Relaxed surfaces of SbTe5 (P2/m)

Miller indices refer to the conventional cell with roughly a = 5.9 Å, b = 4.5 Å, c = 7.4 Å, beta = 95.6°. A slab's termination, or an adsorbate's site, needn't be the most stable one. Unless it was free, the lattice is the bulk crystal's, which may come from another functional.

A (011) slab (14 Sb and 70 Te atoms), relaxed in r2SCAN+D4:
84
Lattice="8.5157 0 0 0.9939 11.7636 0 0 0 40.9116" pbc="T T F"
Sb 3.33 5.336 6.948
Te 8.055 11.432 7.317
Te 1.083 6.888 7.771
Te 5.429 6.902 7.813
Te 4.73 1.119 8.104
Te 0.489 1.573 8.228
Te 7.172 3.576 9.123
Te 3.121 3.58 9.194
Te 3.341 9.539 9.523
Te 7.706 9.502 9.5
Sb 0.724 5.376 10.11
Te 5.116 5.725 10.572
Te 5.458 11.33 10.744
Sb 1.324 11.505 10.917
Te 7.384 7.244 11.516
Te 2.887 7.812 11.638
Te 2.474 1.472 11.903
Te 6.633 1.501 12.034
Te 4.636 4.236 13.184
Te 1.159 9.787 13.296
Te 5.44 9.813 13.41
Te 0.373 3.951 13.463
Sb 7.422 11.69 14.405
Te 2.505 5.806 14.457
Te 2.243 0.031 14.722
Sb 6.732 5.978 14.738
Te 8.603 2.091 15.551
Te 4.38 1.776 15.799
Te 8.952 7.682 15.909
Te 4.571 7.679 15.959
Te 6.577 4.345 17.087
Te 2.71 10.355 17.239
Te 2.324 4.183 17.376
Te 6.958 10.161 17.504
Sb 4.415 6.187 18.442
Te 8.699 6.245 18.432
Te 8.133 0.389 18.486
Sb 3.924 0.42 18.554
Te 1.748 2.411 19.521
Te 6.509 8.267 19.521
Te 2.303 7.974 19.714
Te 6.011 2.157 19.776
Te 8.25 4.72 21.136
Te 4.436 10.667 21.198
Te 3.998 4.467 21.391
Te 8.746 10.374 21.391
Sb 1.822 6.458 22.358
Te 6.128 6.488 22.425
Te 5.563 0.633 22.479
Sb 1.331 0.69 22.47
Te 8.297 8.48 23.408
Te 3.422 2.695 23.536
Te 4.03 8.286 23.673
Te 7.684 2.532 23.824
Te 2.168 10.962 24.952
Te 6.304 10.958 25.003
Te 1.366 5.102 25.112
Te 5.659 4.787 25.361
Sb 7.529 0.9 26.174
Te 3.503 6.846 26.189
Te 3.241 1.071 26.455
Sb 7.833 6.95 26.507
Te 5.373 2.926 27.448
Te 1.3 8.827 27.502
Te 5.581 8.853 27.615
Te 1.11 2.641 27.728
Te 7.629 5.376 28.877
Te 3.272 5.405 29.008
Te 3.852 10.829 29.274
Te 7.872 11.397 29.395
Sb 5.415 7.136 29.995
Te 1.282 7.31 30.168
Te 0.629 1.153 30.34
Sb 5.022 1.502 30.802
Te 3.398 9.102 31.388
Te 7.55 9.139 31.411
Te 2.625 3.297 31.717
Te 7.09 3.302 31.789
Te 5.257 5.304 32.684
Te 1.016 5.758 32.808
Te 1.31 11.738 33.098
Te 5.657 11.753 33.141
Te 7.201 7.209 33.594
Sb 2.416 1.541 33.963

A (21-3) slab (7 Sb and 35 Te atoms), relaxed in r2SCAN+D4:
42
Lattice="10.729 0 0 -0.8877 9.9049 0 0 0 27.0941" pbc="T T F"
Te 9.206 5.569 7.202
Te 6.576 4.97 7.302
Sb 3.422 3.419 8.446
Te 8.387 8.506 8.422
Te 5.637 7.319 8.672
Te 2.825 6.112 8.774
Te 8.17 1.141 9.045
Te 0.767 2.389 9.015
Te 5.508 0.322 9.824
Sb -0.269 4.998 9.951
Te 7.819 4.053 10.672
Te 1.766 9.067 10.735
Te 4.653 2.901 10.97
Te 9.454 7.808 11.251
Te 1.691 1.726 11.932
Sb 6.682 6.778 11.862
Te 3.68 5.741 12.423
Te 9.504 0.801 12.518
Te 0.764 4.518 12.832
Te 5.706 9.445 13.031
Te 8.563 3.501 13.547
Sb 2.754 8.454 13.547
Te -0.197 7.463 14.064
Te 5.633 2.484 14.262
Te 7.621 6.201 14.576
Te 2.716 1.262 14.671
Sb 10.444 0.224 15.232
Te 4.705 5.276 15.162
Te 6.783 9.1 15.843
Te 1.744 4.101 16.125
Te 9.306 2.95 16.422
Te 3.742 7.841 16.359
Sb 6.665 2.005 17.143
Te 0.888 6.68 17.27
Te 8.955 5.862 18.049
Te 5.629 4.614 18.079
Te 3.572 0.89 18.321
Te -0.129 9.588 18.423
Sb 2.974 3.584 18.648
Te 7.851 8.401 18.672
Te -0.18 2.033 19.792
Te 7.919 1.433 19.892

A (110) slab (5 Sb and 25 Te atoms), relaxed in r2SCAN+D4 with the first 12 atoms held:
30
Lattice="7.4101 0 0 -0.5711 7.2196 0 0 0 31.4167" pbc="T T F"
Sb 4.131 7.005 12.483
Te 1.435 5.682 13.17
Te 5.775 4.65 13.591
Te 3.062 3.288 14.264
Te 0.35 1.927 14.937
Te 4.69 0.895 15.358
Sb 1.423 6.791 16.045
Te 6.137 5.468 16.732
Te 3.066 4.436 17.153
Te 0.354 3.074 17.826
Te 5.052 1.712 18.499
Te 1.982 0.681 18.92
Te 1.334 3.568 7.48
Te 5.636 2.352 7.768
Te 2.955 1.402 8.023
Sb 7.251 0.044 9.049
Te 4.242 5.91 9.537
Te 1.063 4.87 10.047
Te 5.737 3.514 10.818
Te 3.123 2.217 11.395
Te 0.012 1.118 11.768
Sb 6.069 6.526 19.713
Te 3.418 5.23 20.358
Te 0.334 4.223 20.779
Te 5.03 2.54 21.465
Te 2.244 1.417 21.83
Te 6.78 0.382 22.491
Sb 3.251 5.934 23.134
Te 0.588 4.925 23.54
Te 4.58 3.559 24.101

A (10-1) slab (12 Sb and 60 Te atoms), relaxed in r2SCAN+D4:
72
Lattice="8.9592 0 0 0 8.8785 0 0 0 43.0273" pbc="T T F"
Sb 0 0.301 7.4
Te 1.962 7.182 7.525
Te 6.997 7.182 7.525
Te 0 5.334 8.521
Te 4.48 5.178 8.982
Te 2.335 3.339 9.722
Te 6.625 3.339 9.722
Te 0 1.235 10.091
Te 4.48 0.768 10.271
Te 2.343 7.941 11.244
Te 6.616 7.941 11.244
Sb 4.48 6.004 12.006
Sb 0 5.873 12.063
Te 2.21 3.893 12.591
Te 6.75 3.893 12.591
Te 0 1.641 13.674
Te 4.48 1.781 13.712
Te 2.279 8.614 14.33
Te 6.68 8.614 14.33
Te 0 6.459 14.866
Te 4.48 6.55 14.914
Te 2.248 4.288 16.008
Te 6.711 4.288 16.008
Sb 0 2.294 16.697
Sb 4.48 2.325 16.71
Te 2.226 0.274 17.29
Te 6.733 0.274 17.29
Te 0 6.919 18.5
Te 4.48 6.903 18.536
Te 2.235 4.883 19.14
Te 6.724 4.883 19.14
Te 0 2.837 19.658
Te 4.48 2.811 19.682
Te 2.245 0.568 20.94
Te 6.714 0.568 20.94
Sb 0 7.418 21.513
Sb 4.48 7.41 21.514
Te 2.235 5.381 22.087
Te 6.725 5.381 22.087
Te 0 3.138 23.345
Te 4.48 3.112 23.369
Te 2.244 1.066 23.887
Te 6.715 1.066 23.887
Te 0 7.924 24.491
Te 4.48 7.909 24.527
Te 2.254 5.675 25.738
Te 6.705 5.675 25.738
Sb 0 3.625 26.317
Sb 4.48 3.656 26.331
Te 2.231 1.661 27.02
Te 6.728 1.661 27.02
Te 0 8.278 28.113
Te 4.48 8.369 28.162
Te 2.201 6.214 28.698
Te 6.759 6.214 28.698
Te 0 4.168 29.315
Te 4.48 4.309 29.353
Te 2.27 2.056 30.436
Te 6.689 2.056 30.436
Sb 4.48 0.076 30.965
Sb 0 8.824 31.021
Te 2.136 6.887 31.783
Te 6.823 6.887 31.783
Te 0 5.181 32.756
Te 4.48 4.714 32.936
Te 2.145 2.61 33.305
Te 6.814 2.61 33.305
Te 0 0.771 34.045
Te 4.48 0.616 34.507
Te 2.517 7.646 35.502
Te 6.442 7.646 35.502
Sb 4.48 5.648 35.628

A (311) slab (7 Sb and 35 Te atoms), relaxed in r2SCAN+D4:
42
Lattice="8.5157 0 0 1.9432 13.1243 0 0 0 26.6113" pbc="T T F"
Te 6.504 12.082 7.194
Te 9.082 4.237 7.844
Sb 4.559 10.214 8.078
Te 8.67 9.566 8.374
Te 2.123 2.1 8.642
Te 6.347 2.139 8.815
Te 6.31 8.074 8.909
Te 2.07 7.866 9.17
Sb 0.072 0.213 9.734
Te 4.577 0.097 9.848
Te 8.381 5.395 10.273
Te 4.211 5.473 10.59
Te 4.133 11.333 10.634
Te 8.533 11.112 11.213
Sb 6.312 3.449 11.438
Te 2.163 3.52 11.595
Te 1.608 8.858 12.257
Te 8.422 1.376 12.38
Te 5.907 8.829 12.436
Te 4.118 1.577 12.547
Sb 3.803 6.814 13.306
Te 8.061 6.814 13.306
Te 3.488 12.05 14.065
Te 1.699 4.799 14.175
Te 7.699 12.251 14.232
Te 5.997 4.769 14.354
Te 5.442 10.107 15.016
Sb 9.809 10.178 15.174
Te 7.588 2.515 15.398
Te 3.472 2.295 15.978
Te 3.394 8.154 16.022
Te 7.74 8.233 16.338
Te 1.086 0.406 16.763
Sb 5.59 0.29 16.877
Te 5.535 5.761 17.441
Te 1.295 5.554 17.702
Te 9.774 11.488 17.797
Te 5.482 11.527 17.969
Te 7.451 4.061 18.237
Sb 3.047 3.414 18.533
Te 7.039 9.391 18.767
Te 1.101 1.546 19.417

A (311) slab (10 Sb and 50 Te atoms), relaxed in r2SCAN+D4:
60
Lattice="8.5157 0 0 1.9432 13.1243 0 0 0 31.7264" pbc="T T F"
Te 6.235 12.494 6.97
Te 8.89 4.699 7.802
Sb 4.333 10.636 7.834
Te 8.441 10.05 8.355
Te 1.86 2.491 8.451
Te 6.114 8.49 8.502
Te 6.127 2.494 8.624
Te 1.834 8.288 9.231
Sb 8.358 0.612 9.577
Te 4.333 0.45 9.711
Te 8.114 5.72 10.255
Te 3.928 5.74 10.381
Te 3.962 11.666 10.454
Te 8.262 11.455 11.095
Sb 6.069 3.753 11.242
Te 1.962 3.819 11.486
Te 8.227 1.715 12.18
Te 5.734 8.954 12.225
Te 1.505 9.152 12.185
Te 3.892 1.813 12.387
Sb 3.711 6.942 13.212
Te 7.76 7.118 13.412
Te 7.762 12.372 13.932
Te 3.524 12.282 14.004
Te 1.573 4.948 14.181
Te 5.758 5.073 14.275
Te 5.52 10.319 14.88
Sb 9.947 10.332 14.943
Te 7.831 2.368 15.766
Te 3.656 2.389 15.858
Te 3.452 8.334 15.868
Te 7.793 8.355 15.96
Te 1.589 0.405 16.846
Sb 5.677 0.392 16.784
Te 1.35 5.651 17.451
Te 5.535 5.776 17.545
Te 5.528 11.566 17.722
Te 9.806 11.476 17.795
Te 7.864 3.606 18.314
Sb 3.397 3.781 18.514
Te 3.216 8.911 19.339
Te 5.604 1.572 19.542
Te 1.374 1.77 19.501
Te 7.397 9.009 19.546
Te 5.146 6.905 20.24
Sb 1.04 6.971 20.484
Te 9.305 12.393 20.632
Te 3.181 4.984 21.345
Te 5.09 12.182 21.272
Te 7.51 5.003 21.471
Te 2.775 10.274 22.016
Sb 7.266 10.112 22.15
Te 5.274 2.435 22.495
Te 9.497 8.23 23.102
Te 0.995 2.234 23.225
Te 5.249 8.233 23.276
Te 7.183 0.674 23.371
Sb 2.776 0.088 23.893
Te 6.734 6.025 23.924
Te 2.817 11.354 24.756

A (310) slab (14 Sb and 70 Te atoms), relaxed in r2SCAN+D4 with the first 30 atoms held:
84
Lattice="14.6781 0 0 -0.5766 14.4729 0 0 0 26.8383" pbc="T T F"
Te 5.186 6.347 11.484
Te 4.898 13.583 11.484
Te 10.109 4.027 11.625
Te 9.821 11.263 11.625
Te 0.355 1.707 11.767
Te 0.066 8.943 11.767
Te 7.373 2.773 12.402
Te 7.085 10.01 12.402
Sb 12.304 0.49 12.522
Sb 12.016 7.727 12.522
Te 2.269 5.444 12.642
Te 1.981 12.68 12.642
Te 9.288 6.51 13.278
Te 8.999 13.747 13.278
Te 14.211 4.19 13.419
Te 13.923 11.427 13.419
Te 4.456 1.87 13.561
Te 4.168 9.106 13.561
Te 11.475 2.937 14.196
Te 11.186 10.173 14.196
Sb 1.728 0.654 14.316
Sb 1.439 7.89 14.316
Te 6.371 5.607 14.436
Te 6.082 12.844 14.436
Te 13.389 6.674 15.072
Te 13.101 13.91 15.072
Te 3.634 4.354 15.213
Te 3.346 11.59 15.213
Te 8.557 2.033 15.355
Te 8.269 9.27 15.355
Sb -0.342 14.23 7.157
Te 4.759 12.441 7.269
Te 4.99 5.026 7.402
Te 11.948 12.92 7.881
Te 2.152 3.316 8.028
Te 2.387 11.096 8.11
Te 7.118 1.548 8.23
Te 14.238 2.236 8.195
Te 11.646 5.852 8.229
Te 6.769 8.739 8.209
Te 1.074 6.432 8.697
Sb 4.553 0.237 8.989
Te 9.023 5.16 8.969
Sb 4.108 7.329 8.958
Te -0.16 8.915 8.974
Te 8.543 12.413 9.071
Te 1.131 13.261 9.436
Te 6.03 3.933 9.867
Te 6.051 11.089 9.886
Te 10.647 8.914 9.999
Te 11.03 1.56 10.11
Sb 8.103 7.626 10.591
Te 12.562 12.48 10.578
Sb 8.232 0.454 10.659
Te 3.124 2.548 10.678
Te 12.902 5.268 10.652
Te 3.337 9.854 10.854
Te 9.83 12.999 15.984
Sb 5.64 0.754 16.247
Te 0.842 3.112 16.186
Te 10.62 5.833 16.16
Sb 5.511 7.926 16.18
Te 0.605 10.373 16.26
Te 2.714 6.82 16.728
Te 2.52 13.94 16.839
Te 7.713 4.447 16.971
Te 7.116 11.764 16.952
Te 12.036 9.592 17.402
Sb 9.191 8.144 17.849
Te 4.624 10.44 17.767
Sb 9.636 1.052 17.88
Te 4.721 3.221 17.87
Te 13.327 13.938 17.864
Te 12.67 1.949 18.141
Te 2.097 2.528 18.609
Te 14.183 6.145 18.644
Te 6.626 6.832 18.609
Te 6.398 14.114 18.629
Te 10.78 11.758 18.728
Te 11.591 5.064 18.81
Te 1.219 9.933 18.957
Te 8.753 3.355 19.437
Te 8.408 10.413 19.569
Sb 13.509 8.623 19.682

A (31-1) slab (8 Sb and 40 Te atoms), relaxed in r2SCAN+D4:
48
Lattice="8.5157 0 0 -0.9492 12.5776 0 0 0 29.4257" pbc="T T F"
Te 1.9 2.813 7.768
Te 2.149 0.099 8.069
Te 1.972 9.136 8.134
Sb 5.259 9.536 8.826
Te 1.256 6.59 8.858
Te 5.486 6.794 8.887
Te 4.426 3.367 9.798
Te 0.066 3.462 9.755
Te 4.372 0.505 10.16
Sb 8.426 0.203 10.511
Te 3.135 9.909 10.677
Te 7.436 9.876 10.736
Te 6.744 6.649 11.42
Te 2.541 6.613 11.551
Sb 2.145 3.664 12.036
Te 6.336 3.69 12.073
Te 6.306 0.634 12.479
Te 1.891 0.524 12.573
Te 0.557 9.741 13.38
Te 4.883 9.804 13.409
Sb 4.644 6.841 13.827
Te 0.372 6.88 13.81
Te 0.108 3.855 14.124
Te 4.144 3.813 14.484
Te 0.072 0.453 14.941
Te 4.108 0.411 15.302
Te 2.895 9.964 15.616
Sb 7.138 10.003 15.599
Te 6.9 7.04 16.017
Te 2.709 7.103 16.046
Te 6.425 3.632 16.947
Te 2.325 3.743 16.853
Sb 2.071 0.603 17.39
Te 6.396 0.577 17.352
Te 0.726 10.231 17.875
Te 5.038 10.195 18.006
Te 0.131 6.935 18.749
Te 4.346 6.968 18.689
Sb 4.306 4.063 18.914
Te -0.156 3.761 19.266
Te 8.306 0.9 19.628
Te 4.15 0.804 19.671
Te 6.296 10.05 20.539
Sb 6.523 7.308 20.6
Te 2.01 10.254 20.567
Te 1.295 7.708 21.292
Te 2.067 4.167 21.356
Te 2.316 1.453 21.658

A (31-1) slab (11 Sb and 55 Te atoms), relaxed in r2SCAN+D4:
66
Lattice="8.5157 0 0 -0.9492 12.5776 0 0 0 34.7631" pbc="T T F"
Te 1.031 2.859 7.289
Te 1.753 0.302 7.827
Te 1.75 9.369 8.221
Te 5.229 7.036 8.981
Sb 5.213 9.823 8.967
Te 0.903 6.769 9.09
Te 3.928 3.61 9.583
Te 8.194 3.655 9.574
Te 3.892 0.858 9.822
Sb 8.112 0.412 10.507
Te 2.905 10.204 10.576
Te 7.153 10.11 11.008
Te 2.291 6.798 11.516
Te 6.529 6.806 11.455
Sb 1.839 3.795 11.796
Te 5.998 3.75 12.009
Te 5.929 0.804 12.344
Te 1.652 0.768 12.425
Te 4.998 10.036 13.5
Te 0.805 9.906 13.715
Te 0.253 6.986 13.844
Te 8.204 3.974 13.923
Sb 4.598 7.042 13.912
Te 3.882 4.002 14.23
Te 8.357 0.611 15.076
Te 3.992 0.634 15.232
Te 3.058 10.22 15.781
Sb 7.251 10.308 15.789
Te 6.768 7.156 16.085
Te 2.743 7.239 16.248
Te 2.027 3.891 16.697
Te 6.227 3.838 16.774
Sb 1.86 0.898 17.382
Te 6.117 0.898 17.382
Te 5.058 10.535 17.989
Te 0.743 10.482 18.066
Te 0.027 7.134 18.515
Te 4.518 7.217 18.678
Sb 4.034 4.065 18.974
Te -0.289 4.153 18.982
Te 8.243 1.161 19.532
Te 3.878 1.184 19.687
Te 7.403 10.371 20.533
Te 3.082 10.398 20.84
Sb 6.687 7.33 20.851
Te 2.516 7.387 20.919
Te 1.965 4.467 21.048
Te 6.287 4.336 21.263
Te 2.067 1.027 22.339
Te 6.306 0.991 22.419
Te 5.288 10.622 22.754
Sb 0.931 10.577 22.968
Te 0.479 7.575 23.247
Te 4.756 7.567 23.308
Te 4.133 4.263 23.756
Te -0.136 4.169 24.188
Sb 4.123 1.383 24.256
Te 8.342 0.937 24.942
Te 3.091 10.718 25.189
Te 7.357 10.763 25.18
Te 1.867 7.604 25.673
Sb 6.072 4.549 25.796
Te 6.056 7.336 25.782
Te 1.02 5.004 26.542
Te 1.966 1.493 26.937
Te 1.738 11.514 27.475

A (21-3) slab (7 Sb and 35 Te atoms), relaxed in r2SCAN+rVV10:
42
Lattice="10.7259 0 0 -0.6325 9.8872 0 0 0 27.056" pbc="T T F"
Te 9.463 5.734 7.175
Te 6.831 5.162 7.346
Te 8.686 8.712 8.399
Sb 3.667 3.64 8.471
Te 5.955 7.561 8.67
Te 3.08 6.34 8.785
Te 1.012 2.581 9.005
Te 8.361 1.403 9.097
Te 5.691 0.561 9.908
Sb 0.003 5.215 9.915
Te 8.077 4.302 10.667
Te 2.255 9.289 10.707
Te 4.876 3.186 11.02
Te 9.861 8.037 11.222
Sb 7.056 7.062 11.839
Te 1.939 1.977 11.916
Te 4.103 6.031 12.396
Te 9.79 1.048 12.491
Te 1.032 4.764 12.805
Te 6.157 9.739 13.043
Te 8.895 3.781 13.528
Sb 3.216 8.725 13.528
Te 0.275 7.71 14.013
Te 6.033 2.798 14.251
Te 8.001 6.514 14.565
Te 2.962 1.531 14.66
Te 5.126 5.586 15.14
Sb 0.009 0.5 15.217
Te 7.297 9.412 15.834
Te 2.189 4.377 16.036
Te 4.177 8.161 16.349
Te 9.714 3.261 16.389
Sb 7.062 2.347 17.141
Te 1.374 7.001 17.148
Te 9.43 6.159 17.959
Te 6.053 4.981 18.051
Te 3.985 1.223 18.271
Te 1.11 0.001 18.386
Sb 3.398 3.922 18.585
Te 8.473 8.738 18.657
Te 0.234 2.401 19.709
Te 8.328 1.828 19.881

A (311) slab (11 Sb and 55 Te atoms), relaxed in r2SCAN+rVV10:
66
Lattice="8.3842 0 0 1.9189 13.0784 0 0 0 33.7218" pbc="T T F"
Te 6.22 12.264 7.123
Te 8.799 4.447 7.811
Sb 4.288 10.395 7.977
Te 8.371 9.757 8.331
Te 1.932 2.246 8.517
Te 6.032 8.254 8.733
Te 6.011 2.378 8.767
Te 1.875 8.03 9.272
Sb 8.312 0.337 9.583
Te 4.314 0.259 9.851
Te 8.063 5.521 10.254
Te 3.89 11.448 10.575
Te 3.95 5.639 10.693
Te 8.156 11.163 11.232
Sb 6.107 3.525 11.348
Te 1.96 3.577 11.566
Te 8.154 1.419 12.188
Te 1.437 8.891 12.262
Te 5.613 8.822 12.539
Te 3.9 1.592 12.552
Sb 3.648 6.787 13.43
Te 7.746 6.922 13.368
Te 7.534 12.127 14.048
Te 1.426 4.708 14.168
Te 3.387 11.963 14.157
Te 5.659 4.866 14.518
Sb 9.655 10.109 15.208
Te 5.392 10.086 15.272
Te 7.623 2.123 15.73
Te 3.43 2.214 15.899
Te 3.305 8.153 16.224
Te 7.583 8.08 16.421
Te 1.326 0.255 16.861
Sb 5.518 0.255 16.861
Te 5.371 5.509 17.301
Te 1.266 5.436 17.498
Te 9.525 11.375 17.823
Te 5.331 11.466 17.992
Te 7.563 3.503 18.45
Sb 3.299 3.48 18.514
Te 7.295 8.723 19.204
Te 1.184 1.626 19.564
Te 3.145 8.881 19.554
Te 5.42 1.462 19.674
Sb 9.307 6.802 20.291
Te 5.208 6.667 20.354
Te 7.342 4.767 21.183
Te 9.054 11.997 21.17
Te 3.133 4.698 21.459
Te 4.801 12.17 21.534
Te 2.61 10.012 22.156
Sb 6.847 10.064 22.374
Te 4.799 2.426 22.49
Te 9.005 7.95 23.029
Te 0.681 2.141 23.147
Te 4.892 8.068 23.468
Te 6.721 0.251 23.871
Sb 2.724 0.174 24.139
Te 2.695 5.559 24.45
Te 6.922 5.335 24.988
Te 6.944 11.211 24.955
Te 2.639 11.343 25.205
Te 4.584 3.832 25.39
Sb 8.667 3.194 25.745
Te 4.155 9.142 25.911
Te 6.735 1.325 26.599

A (102) slab (14 Sb and 70 Te atoms), relaxed in r2SCAN+rVV10:
84
Lattice="8.8452 0 0 0 14.6921 0 0 0 34.7585" pbc="T T F"
Sb 8.632 14.627 6.889
Te 2.153 6.997 7.058
Te 8.809 11.852 7.477
Te 4.192 11.086 7.623
Te 2.016 4.226 7.758
Te 6.823 4.757 7.986
Te 6.283 0.414 8.336
Te 1.765 1.013 8.648
Te 5.063 8.705 8.598
Te 0.451 8.239 8.778
Te 2.146 12.154 9.485
Te 6.599 12.555 9.667
Sb 0.07 4.884 9.838
Sb 4.714 5.11 9.912
Te 8.844 2.132 10.674
Te 2.139 9.319 10.826
Te 6.65 9.594 10.807
Te 4.502 2.415 10.876
Te 4.348 13.273 11.425
Te 8.735 13.333 11.47
Te 6.603 6.005 11.859
Te 2.431 6.587 12.102
Sb 4.534 10.604 12.762
Te 6.747 3.114 12.866
Sb 0.013 10.536 12.921
Te 2.341 3.058 13.005
Te 2.128 0.186 13.728
Te 6.568 0.303 13.762
Te 4.373 7.508 13.925
Te 8.81 7.73 14.076
Te 2.122 11.581 14.645
Te 6.553 11.504 14.685
Te 8.812 3.968 14.806
Te 4.225 3.956 14.919
Sb 4.5 1.065 15.733
Sb 8.825 1.113 15.76
Te 6.832 8.528 16.043
Te 2.372 8.58 15.975
Te 4.442 12.87 16.701
Te 8.772 12.955 16.888
Te 6.577 5.825 17.03
Te 2.136 5.814 17.117
Te 6.559 2.007 17.642
Te 2.155 1.995 17.729
Te 4.35 9.558 17.87
Te 0.02 9.643 18.057
Te 2.41 13.985 18.715
Te 6.795 13.933 18.784
Sb 4.402 6.708 18.998
Sb 0.078 6.756 19.025
Te 8.647 3.865 19.84
Te 4.389 3.852 19.952
Te 6.545 10.932 20.114
Te 2.131 11.009 20.073
Te 4.387 0.091 20.683
Te 8.795 0.312 20.833
Te 2.145 7.518 20.996
Te 6.551 7.635 21.03
Te 6.764 4.762 21.754
Sb 4.435 11.977 21.838
Te 2.324 4.707 21.892
Sb 0.112 11.908 21.997
Te 6.854 1.233 22.657
Te 2.18 1.816 22.9
Te 4.312 9.18 23.289
Te 8.77 9.24 23.334
Te 0.08 5.406 23.882
Te 6.561 13.194 23.933
Te 2.228 12.919 23.951
Te 4.422 5.689 24.084
Sb 0.291 2.711 24.847
Sb 4.492 2.936 24.92
Te 2.177 9.958 25.091
Te 6.569 10.359 25.274
Te 4.874 14.274 25.98
Te 6.188 6.808 26.111
Te 0.64 13.808 26.16
Te 1.861 7.407 26.423
Te 2.4 3.064 26.773
Te 6.439 3.595 27.001
Te 8.615 11.427 27.136
Te 4.387 10.661 27.282
Te 6.576 0.824 27.7
Sb 4.21 7.886 27.87

A (10-1) slab (12 Sb and 60 Te atoms), relaxed in r2SCAN+rVV10:
72
Lattice="8.8452 0 0 0 8.8655 0 0 0 43.3692" pbc="T T F"
Sb 0 8.74 7.592
Te 1.959 6.747 7.757
Te 6.886 6.747 7.757
Te 0 4.84 8.704
Te 4.423 4.713 9.117
Te 2.306 2.819 9.86
Te 6.539 2.819 9.86
Te 0 0.762 10.314
Te 4.423 0.386 10.36
Te 2.28 7.45 11.389
Te 6.565 7.45 11.389
Sb 0 5.411 12.147
Sb 4.423 5.489 12.13
Te 2.199 3.393 12.764
Te 6.646 3.393 12.764
Te 0 1.172 13.826
Te 4.423 1.256 13.837
Te 2.24 8.07 14.449
Te 6.605 8.07 14.449
Te 0 5.937 14.998
Te 4.423 5.997 15.064
Te 2.223 3.764 16.165
Te 6.622 3.764 16.165
Sb 4.423 1.764 16.843
Sb 0 1.731 16.863
Te 2.196 8.57 17.433
Te 6.649 8.57 17.433
Te 0 6.339 18.666
Te 4.423 6.336 18.699
Te 2.213 4.289 19.291
Te 6.632 4.289 19.291
Te 0 2.224 19.831
Te 4.423 2.2 19.83
Te 2.212 8.835 21.107
Te 6.633 8.835 21.107
Sb 0 6.794 21.676
Sb 4.423 6.784 21.693
Te 2.211 4.743 22.262
Te 6.635 4.743 22.262
Te 0 2.513 23.539
Te 4.423 2.488 23.538
Te 2.209 0.424 24.078
Te 6.636 0.424 24.078
Te 0 7.242 24.67
Te 4.423 7.239 24.704
Te 2.227 5.008 25.936
Te 6.619 5.008 25.936
Sb 0 2.949 26.526
Sb 4.423 2.982 26.506
Te 2.2 0.949 27.205
Te 6.646 0.949 27.205
Te 0 7.582 28.306
Te 4.423 7.641 28.371
Te 2.182 5.508 28.92
Te 6.663 5.508 28.92
Te 0 3.457 29.532
Te 4.423 3.541 29.543
Te 2.223 1.32 30.605
Te 6.622 1.32 30.605
Sb 0 8.089 31.239
Sb 4.423 8.167 31.223
Te 2.142 6.128 31.98
Te 6.703 6.128 31.98
Te 0 4.327 33.009
Te 4.423 3.951 33.055
Te 2.117 1.894 33.509
Te 6.728 1.894 33.509
Te 0 -0.001 34.252
Te 4.423 8.738 34.665
Te 2.463 6.832 35.612
Te 6.382 6.832 35.612
Sb 4.423 4.838 35.778

A (311) slab (11 Sb and 55 Te atoms), relaxed in r2SCAN+rVV10:
66
Lattice="8.3842 0 0 1.9189 13.0784 0 0 0 33.7218" pbc="T T F"
Te 5.656 12.496 6.835
Te 9.93 11.699 6.861
Sb 3.893 10.533 7.857
Te 8.208 9.849 8.439
Te 1.653 2.432 8.68
Te 5.8 2.474 8.694
Te 3.815 0.475 9.508
Sb 8.056 0.4 9.558
Te 6.293 7.574 9.65
Te 7.837 5.284 9.737
Te 2.067 7.827 9.716
Te 3.746 5.582 10.482
Te 3.596 11.523 10.511
Te 7.762 11.467 10.642
Sb 5.973 3.406 11.369
Te 1.791 3.621 11.472
Te 1.45 8.792 12.244
Te 7.915 1.439 12.312
Te 3.755 1.578 12.429
Te 5.732 8.837 12.369
Te 7.842 6.814 13.429
Sb 3.65 6.855 13.43
Te 3.334 12.029 14.126
Te 7.455 12.175 14.066
Te 1.46 4.83 14.239
Te 5.659 4.865 14.513
Te 5.459 10.224 15.135
Sb 9.655 10.101 15.238
Te 7.623 2.148 15.759
Te 3.409 2.273 15.912
Te 3.354 8.151 16.054
Te 7.548 8.117 16.369
Te 1.326 0.255 16.861
Sb 5.518 0.255 16.861
Te 5.407 5.472 17.353
Te 1.216 5.438 17.668
Te 9.545 11.316 17.81
Te 5.332 11.441 17.962
Sb 3.299 3.488 18.484
Te 7.495 3.365 18.587
Te 7.295 8.724 19.209
Te 3.11 8.759 19.483
Te 1.237 1.56 19.596
Te 5.499 1.414 19.655
Sb 9.304 6.734 20.292
Te 5.112 6.775 20.293
Te 9.2 12.011 21.293
Te 7.223 4.752 21.353
Te 5.04 12.15 21.409
Te 3.12 4.797 21.478
Te 2.779 9.968 22.25
Sb 6.981 10.183 22.353
Te 5.193 2.122 23.08
Te 0.974 2.066 23.211
Te 9.209 8.007 23.24
Te 2.504 5.762 24.006
Te 5.117 8.305 23.985
Te 6.662 6.015 24.072
Te 7.22 0.036 24.213
Sb 2.979 0.111 24.164
Te 7.155 11.115 25.027
Te 2.917 11.157 25.041
Te 4.746 3.74 25.283
Sb 0.678 3.056 25.865
Te 7.298 1.093 26.887
Te 3.025 1.89 26.861
